Relaxed crystal structures

BeAu2GeSe4 (I-4), relaxed in r2SCAN:
{"group": "I-4", "cell": {"a": 5.822, "c": 10.722}, "sites": [["Au", "2a", 0, 0, 0], ["Au", "2c", 0, 0.5, 0.25], ["Be", "2b", 0, 0, 0.5], ["Ge", "2d", 0, 0.5, 0.75], ["Se", "8g", 0.2101, 0.239, 0.6183]]}
